Relaxed surfaces of Pb4La2O7 (P-1)

Miller indices refer to the conventional cell with roughly a = 7.8 Å, b = 7.8 Å, c = 10.6 Å, alpha = 76.0°, beta = 87.1°, gamma = 61.1°. A slab's termination, or an adsorbate's site, needn't be the most stable one. Unless it was free, the lattice is the bulk crystal's, which may come from another functional.

A (001) slab (8 La, 28 O and 16 Pb atoms), relaxed in r2SCAN:
52
Lattice="7.7692 0 0 3.7062 6.8347 0 0 0 32.2691" pbc="T T F"
Pb 7.735 4.599 7.818
Pb 1.482 0.887 7.911
Pb 5.508 1.047 8.114
Pb 3.568 4.358 8.114
O 9.674 5.757 8.143
O 3.505 0.122 8.338
O 1.811 3.022 8.341
O 7.181 4.276 9.939
O 1.274 0.754 10.071
O 5.569 1.074 10.297
O 3.629 4.409 10.301
La 9.283 3.201 10.865
La 7.168 6.607 10.865
La 5.444 3.224 11.457
La 11.095 6.634 11.459
O 3.335 1.924 12.024
O 8.984 5.426 12.023
O 7.623 2.236 12.238
O 5.43 5.559 12.384
O 5.403 2.874 13.998
O 10.801 6.813 13.998
Pb 3.397 1.948 14.21
O 2.942 4.077 14.183
Pb 9.042 5.474 14.214
Pb 7.434 2.117 14.412
Pb 4.879 5.234 14.502
Pb 5.146 0.747 17.767
Pb 2.591 3.865 17.858
Pb 0.983 0.507 18.055
O 7.083 1.905 18.087
Pb 6.628 4.034 18.059
O 4.622 3.107 18.271
O 10.699 6.003 18.271
O 4.595 0.423 19.886
O 2.401 3.745 20.031
O 1.041 0.555 20.246
O 6.69 4.058 20.245
La 4.58 2.758 20.812
La 10.405 6.182 20.81
La 8.511 2.781 21.404
La 6.563 6.209 21.404
O 6.396 1.573 21.968
O 4.456 4.907 21.972
O 8.751 5.228 22.198
O 2.844 1.706 22.33
O 8.214 2.96 23.929
O 6.52 5.86 23.931
O 0.351 0.224 24.126
Pb 6.457 1.623 24.155
Pb 4.517 4.935 24.155
Pb 8.543 5.094 24.358
Pb 2.29 1.382 24.451
